Relaxed surfaces of NiPd3Si4 (Pm)

Miller indices refer to the conventional cell with roughly a = 5.5 Å, b = 3.4 Å, c = 6.0 Å, beta = 90.2°. A slab's termination, or an adsorbate's site, needn't be the most stable one. Unless it was free, the lattice is the bulk crystal's, which may come from another functional.

A (011) slab (4 Ni, 12 Pd and 16 Si atoms), relaxed in r2SCAN with the first 12 atoms held:
32
Lattice="5.4877 0 0 0.0179 6.9113 0 0 0 25.1807" pbc="T T F"
Pd 0.03 0.132 10.91
Pd 2.726 3.625 10.931
Pd 2.757 0.765 11.27
Ni 5.479 4.216 11.267
Si 1.755 5.576 12.04
Si 0.913 2.23 12.102
Si 4.579 0.611 13.146
Si 3.817 3.947 13.079
Pd 2.726 1.937 13.9
Pd 0.048 5.355 13.879
Ni 5.479 2.528 14.236
Pd 2.775 5.988 14.239
Si 4.633 3.743 7.324
Si 3.73 0.171 7.369
Pd 0.01 1.57 8.112
Pd 2.753 5.039 8.115
Pd 2.802 2.264 8.35
Ni 5.41 5.723 8.435
Si 1.731 0.169 8.994
Si 0.928 3.739 9.063
Si 4.555 2.29 10.194
Si 3.818 5.63 10.16
Si 0.953 0.54 14.997
Si 1.724 3.89 14.981
Si 3.772 2.449 16.134
Si 4.544 6.002 16.194
Pd 0.052 3.851 16.809
Pd 2.677 0.446 16.857
Ni 0.024 1.108 16.937
Pd 2.73 4.557 17.046
Si 1.746 2.457 17.838
Si 0.893 6.036 17.85

A (111) slab (4 Ni, 12 Pd and 16 Si atoms), relaxed in r2SCAN with the first 14 atoms held:
32
Lattice="6.4637 0 0 1.82 6.6674 0 0 0 24.4418" pbc="T T F"
Si 4.143 4.72 10.555
Pd 2.314 3.133 10.76
Si 6.336 2.348 10.929
Si 3.887 1.334 10.982
Pd 1.439 0.407 11.077
Si 1.49 5.378 11.271
Pd 5.602 5.787 12.076
Ni 4.652 3.115 12.366
Si 2.339 3.463 13.168
Pd 6.973 1.876 13.373
Si 4.532 1.091 13.542
Si 2.083 0.077 13.595
Pd 7.918 5.818 13.69
Si 6.149 4.121 13.884
Ni 1.502 5.286 7.799
Si 5.782 5.835 8.01
Si 1.57 3.132 8.164
Si 5.712 2.531 8.346
Pd 3.968 4.175 8.291
Pd 3.226 1.45 8.513
Si 3.249 6.516 8.582
Pd 5.563 0.388 9.544
Ni 6.44 4.365 9.798
Pd 3.839 4.525 14.634
Ni 2.837 1.859 14.916
Si 7.024 2.349 15.841
Pd 5.143 0.789 15.938
Si 4.532 6.533 16.13
Pd 6.253 4.747 16.162
Si 2.181 5.811 16.317
Si 4.559 3.008 16.516
Pd 2.298 3.543 16.904

A (101) slab (3 Ni, 9 Pd and 12 Si atoms), relaxed in r2SCAN with the first 8 atoms held:
24
Lattice="3.4155 0 0 0 8.1252 0 0 0 24.9163" pbc="T T F"
Pd 0 3.183 11.198
Pd 1.708 7.315 11.212
Si 0 5.558 11.542
Si 0 0.869 11.991
Si 1.708 2.926 12.908
Si 1.708 6.125 13.489
Pd 1.708 0.488 13.718
Ni 0 4.534 13.692
Pd 1.708 3.507 7.232
Pd 0 7.606 7.262
Si 0 1.83 7.476
Si 0 5.241 7.827
Si 1.708 7.261 8.806
Si 1.708 2.419 9.404
Ni 0 0.864 9.687
Pd 1.708 4.909 9.7
Pd 1.708 2.874 15.232
Pd 0 6.845 15.232
Si 0 1.135 15.569
Si 0 4.596 16.129
Si 1.708 6.597 17.162
Ni 0 0.139 17.542
Si 1.708 1.708 17.568
Pd 1.708 4.173 17.689

A (11-1) slab (4 Ni, 12 Pd and 16 Si atoms), relaxed in r2SCAN with the first 14 atoms held:
32
Lattice="6.4637 0 0 -1.7895 6.6756 0 0 0 24.4403" pbc="T T F"
Si 4.532 5.288 10.469
Ni 4.637 0.214 10.763
Si -0.33 2.029 10.92
Si 2.323 1.059 10.989
Pd 3.782 2.913 11.101
Si 2.083 4.698 11.296
Pd -0.366 4.196 12.081
Pd 0.494 0.232 12.36
Si 2.727 6.551 13.079
Ni 2.832 1.478 13.373
Si 4.329 3.293 13.53
Si 0.519 2.323 13.599
Pd 1.978 4.176 13.711
Si 0.278 5.962 13.906
Pd 1.997 4.683 7.467
Si -0.348 4.188 7.891
Si 3.937 0.175 8.269
Si 1.478 0.794 8.268
Ni 4.486 5.836 8.341
Pd 5.557 1.842 8.538
Si 3.78 3.575 8.582
Pd 1.448 2.922 9.53
Pd 0.477 5.648 9.81
Pd 4.326 5.467 14.641
Pd 5.157 1.494 14.941
Si 2.782 1.011 15.797
Ni 1.036 2.531 15.847
Si 5.023 3.573 16.166
Pd 0.297 5.234 16.155
Si 2.603 4.12 16.292
Si 0.398 0.406 16.5
Pd 2.766 6.402 16.915
